Relaxed structures from a DFT study of an adlayer of atomic H on Mo/Si-terminated tetragonal MoSi2(110)

They can include metastable forms and reference structures, such as a clean host or a free molecule. Learned potentials proposed many of the starting structures, and made any amorphous part.

A slab (H30Mo28Si56), relaxed in rev-vdW-DF2 with the first 42 atoms held:
114
Lattice="12.0174 0 0 -6.0044 10.4182 0 0 0 22.5" pbc="T T F"
Si 10.746 0.245 6
Mo 8.155 0.744 6
Si 5.564 1.243 6
Si 3.021 1.733 6
Mo 0.43 2.232 6
Si 9.857 2.732 6
Si 7.314 3.222 6
Mo 4.723 3.721 6
Si 2.132 4.22 6
Si -0.411 4.71 6
Mo -3.002 5.209 6
Si 6.424 5.708 6
Si 3.881 6.198 6
Mo 1.29 6.697 6
Si -1.301 7.197 6
Si -3.844 7.686 6
Mo 5.583 8.186 6
Si 2.992 8.685 6
Si 0.449 9.175 6
Mo -2.142 9.674 6
Si -4.733 10.173 6
Mo 0 0 8.274
Si 9.426 0.499 8.274
Si 6.884 0.989 8.274
Mo 4.293 1.488 8.274
Si 1.702 1.988 8.274
Si -0.841 2.477 8.274
Mo 8.585 2.977 8.274
Si 5.994 3.476 8.274
Si 3.451 3.966 8.274
Mo 0.86 4.465 8.274
Si -1.731 4.964 8.274
Si 7.744 5.454 8.274
Mo 5.153 5.953 8.274
Si 2.562 6.452 8.274
Si 0.019 6.942 8.274
Mo -2.572 7.441 8.274
Si 6.854 7.941 8.274
Si 4.312 8.431 8.274
Mo 1.721 8.93 8.274
Si -0.871 9.429 8.274
Si -3.413 9.919 8.274
Si 10.711 0.251 10.501
Si 5.549 1.248 10.543
Si 3.016 1.753 10.495
Mo 0.401 2.243 10.529
Si 9.836 2.755 10.535
Si 7.281 3.223 10.506
Si 2.123 4.202 10.535
Si -0.422 4.705 10.496
Si 6.404 5.712 10.533
Si 3.859 6.194 10.508
Si -1.289 7.239 10.51
Si -3.868 7.673 10.511
Si 2.983 8.689 10.544
Si 0.439 9.195 10.522
Si -4.734 10.121 10.493
Mo 8.139 0.767 10.601
Mo 4.699 3.722 10.582
Mo 8.976 5.208 10.556
Mo 1.262 6.682 10.617
Mo 5.566 8.203 10.598
Mo -2.171 9.674 10.593
H 1.204 1.213 11.812
H -1.95 5.795 11.933
Si -0.842 2.505 12.679
Mo 0.098 0.025 12.803
Si 6.855 0.985 12.801
Mo 4.341 1.48 12.81
Mo 8.661 3.014 12.822
Si 3.441 3.954 12.763
Si 7.694 5.43 12.762
Mo 5.213 5.939 12.786
Si 0.019 6.975 12.821
Mo -2.49 7.393 12.801
Si 4.296 8.444 12.817
Mo 1.798 8.933 12.796
Si -3.404 9.901 12.802
Mo 0.899 4.392 12.868
Si 2.631 6.457 12.9
Si 6.908 7.926 12.942
Si 9.488 0.525 12.969
Si 6.031 3.46 13
Si -0.809 9.429 12.973
Si 1.787 2.035 13.441
Si -1.607 4.781 13.463
H -0.342 1.341 13.945
H -3.38 6.326 13.948
H 3.496 0.425 14.005
H 7.747 1.938 13.957
H 3.956 2.742 14.018
H 8.146 4.212 14.021
H 4.315 4.892 13.966
H 0.541 5.781 13.971
H 4.78 7.233 13.989
H 0.906 7.89 13.999
H -2.952 8.707 13.985
H 5.195 9.387 13.972
H 1.364 10.221 14
H 5.312 1.284 14.233
H 1.986 4.283 14.209
H 6.284 5.739 14.153
H -1.471 7.215 14.203
H 2.872 8.717 14.163
H 9.482 2.81 14.322
H 0.239 3.773 14.333
H -4.998 10.219 14.257
H 2.646 6.423 14.401
H 6.987 7.916 14.444
H 9.574 0.493 14.469
H 6.097 3.465 14.5
H -0.76 9.386 14.475
H 1.895 1.914 14.931
H -1.627 4.99 14.943

A slab (H30Mo28Si56), relaxed in rev-vdW-DF2 with the first 42 atoms held:
114
Lattice="12.0174 0 0 -6.0044 10.4182 0 0 0 22.5" pbc="T T F"
Si 10.746 0.245 6
Mo 8.155 0.744 6
Si 5.564 1.243 6
Si 3.021 1.733 6
Mo 0.43 2.232 6
Si 9.857 2.732 6
Si 7.314 3.222 6
Mo 4.723 3.721 6
Si 2.132 4.22 6
Si -0.411 4.71 6
Mo -3.002 5.209 6
Si 6.424 5.708 6
Si 3.881 6.198 6
Mo 1.29 6.697 6
Si -1.301 7.197 6
Si -3.844 7.686 6
Mo 5.583 8.186 6
Si 2.992 8.685 6
Si 0.449 9.175 6
Mo -2.142 9.674 6
Si -4.733 10.173 6
Mo 0 0 8.274
Si 9.426 0.499 8.274
Si 6.884 0.989 8.274
Mo 4.293 1.488 8.274
Si 1.702 1.988 8.274
Si -0.841 2.477 8.274
Mo 8.585 2.977 8.274
Si 5.994 3.476 8.274
Si 3.451 3.966 8.274
Mo 0.86 4.465 8.274
Si -1.731 4.964 8.274
Si 7.744 5.454 8.274
Mo 5.153 5.953 8.274
Si 2.562 6.452 8.274
Si 0.019 6.942 8.274
Mo -2.572 7.441 8.274
Si 6.854 7.941 8.274
Si 4.312 8.431 8.274
Mo 1.721 8.93 8.274
Si -0.871 9.429 8.274
Si -3.413 9.919 8.274
Si 10.709 0.251 10.511
Si 5.564 1.185 10.49
Si 3.001 1.759 10.484
Mo 0.389 2.25 10.549
Si 9.834 2.732 10.537
Si 7.312 3.249 10.494
Mo 4.687 3.741 10.542
Si 2.103 4.207 10.536
Si -0.439 4.724 10.506
Si 6.41 5.695 10.541
Si 3.855 6.208 10.506
Si -1.307 7.203 10.541
Si -3.859 7.669 10.518
Si 2.983 8.692 10.543
Si 0.436 9.159 10.521
Si -4.739 10.122 10.499
Mo 8.12 0.755 10.584
Mo 8.997 5.218 10.582
Mo 1.271 6.691 10.604
Mo 5.569 8.187 10.614
Mo -2.167 9.701 10.605
H 1.21 1.221 11.815
H 5.5 2.651 11.754
Si 3.441 3.999 12.713
Mo 0.098 0.033 12.805
Si 6.902 0.985 12.803
Mo 4.372 1.536 12.823
Si -0.871 2.515 12.763
Mo 8.638 2.968 12.805
Mo 0.92 4.402 12.819
Si 7.74 5.456 12.756
Mo 5.22 5.888 12.819
Si -0.004 6.962 12.81
Mo -2.497 7.435 12.793
Si 4.285 8.441 12.813
Mo 1.799 8.925 12.799
Si -3.411 9.903 12.814
Si 6.911 7.921 12.946
Si -0.802 9.431 12.947
Si 9.489 0.504 12.986
Si -1.686 4.96 12.974
Si 2.605 6.432 12.961
Si 1.837 2.062 13.398
Si 6.115 3.521 13.399
H 3.501 0.447 13.983
H -0.338 1.323 13.973
H 7.816 1.928 14.02
H 3.991 2.784 14.02
H 0.01 3.478 14.03
H 8.249 4.247 14.005
H 4.305 4.953 14.019
H 0.467 5.744 13.956
H -3.401 6.388 13.97
H 4.766 7.23 13.962
H 0.898 7.887 13.989
H -2.94 8.731 14.003
H 5.189 9.379 13.965
H 1.358 10.215 14.003
H 9.67 2.775 14.19
H -1.429 7.223 14.164
H 2.856 8.706 14.175
H -4.972 10.216 14.245
H 5.246 1.302 14.289
H 1.814 4.274 14.288
H 6.107 5.771 14.293
H 6.952 7.929 14.447
H -0.759 9.426 14.448
H 9.582 0.474 14.488
H -1.629 4.959 14.476
H 2.65 6.43 14.461
H 1.89 1.937 14.892
H 6.188 3.435 14.894

A slab (H30Mo28Si56), relaxed in rev-vdW-DF2 with the first 42 atoms held:
114
Lattice="12.0174 0 0 -6.0044 10.4182 0 0 0 22.5" pbc="T T F"
Si 10.746 0.245 6
Mo 8.155 0.744 6
Si 5.564 1.243 6
Si 3.021 1.733 6
Mo 0.43 2.232 6
Si 9.857 2.732 6
Si 7.314 3.222 6
Mo 4.723 3.721 6
Si 2.132 4.22 6
Si -0.411 4.71 6
Mo -3.002 5.209 6
Si 6.424 5.708 6
Si 3.881 6.198 6
Mo 1.29 6.697 6
Si -1.301 7.197 6
Si -3.844 7.686 6
Mo 5.583 8.186 6
Si 2.992 8.685 6
Si 0.449 9.175 6
Mo -2.142 9.674 6
Si -4.733 10.173 6
Mo 0 0 8.274
Si 9.426 0.499 8.274
Si 6.884 0.989 8.274
Mo 4.293 1.488 8.274
Si 1.702 1.988 8.274
Si -0.841 2.477 8.274
Mo 8.585 2.977 8.274
Si 5.994 3.476 8.274
Si 3.451 3.966 8.274
Mo 0.86 4.465 8.274
Si -1.731 4.964 8.274
Si 7.744 5.454 8.274
Mo 5.153 5.953 8.274
Si 2.562 6.452 8.274
Si 0.019 6.942 8.274
Mo -2.572 7.441 8.274
Si 6.854 7.941 8.274
Si 4.312 8.431 8.274
Mo 1.721 8.93 8.274
Si -0.871 9.429 8.274
Si -3.413 9.919 8.274
Si 10.721 0.256 10.513
Si 5.553 1.242 10.544
Si 3.014 1.749 10.497
Mo 0.409 2.252 10.524
Si 9.845 2.764 10.537
Si 7.287 3.228 10.511
Si 2.132 4.198 10.51
Si -0.413 4.717 10.525
Si 6.397 5.719 10.532
Si 3.866 6.19 10.462
Si -3.878 7.679 10.498
Si 2.995 8.695 10.53
Si -4.737 10.137 10.501
Mo 8.149 0.772 10.612
Mo 4.711 3.717 10.572
Mo 8.971 5.212 10.56
Mo 1.28 6.676 10.561
Si -1.264 7.244 10.56
Mo 5.565 8.203 10.591
Si 0.449 9.182 10.553
Mo -2.167 9.676 10.604
H 1.184 1.291 11.88
H -1.93 5.851 11.882
Si 2.578 6.488 12.649
Si -0.821 2.565 12.69
Si 3.472 3.933 12.727
Si 7.67 5.428 12.741
Mo 0.096 0.039 12.799
Si 6.852 0.991 12.806
Mo 4.345 1.485 12.82
Mo 8.68 3.047 12.832
Mo 5.156 5.95 12.8
Mo -2.564 7.413 12.779
Si 4.317 8.458 12.845
Mo 1.823 8.918 12.799
Si -3.418 9.918 12.789
Si 9.506 0.563 12.931
Mo 0.959 4.44 12.885
Si 6.035 3.466 13.041
Si 6.893 7.928 12.954
Si -0.79 9.368 13.017
Si -0.016 6.981 13.321
Si 1.79 2.074 13.511
Si -1.554 4.869 13.551
H -0.299 1.377 13.945
H 7.753 1.963 13.95
H 1.74 5.701 13.939
H -3.432 6.335 13.907
H 3.48 0.416 13.99
H 3.965 2.729 14.038
H 8.176 4.254 14.025
H 4.24 4.948 13.989
H 4.723 7.211 14.02
H -2.961 8.712 13.963
H 5.192 9.415 13.994
H 1.371 10.24 13.985
H 2.958 8.688 14.119
H 6.172 5.766 14.198
H 1.283 8.08 14.21
H -4.873 10.206 14.183
H 5.24 1.293 14.284
H 9.455 2.808 14.349
H 9.565 0.493 14.432
H 1.663 3.971 14.382
H 0.114 4.311 14.385
H -2.078 7.38 14.407
H 6.101 3.485 14.539
H 6.926 7.935 14.456
H -0.762 9.405 14.525
H -0.046 6.839 14.83
H 1.893 1.874 14.997
H -1.707 5.042 15.035
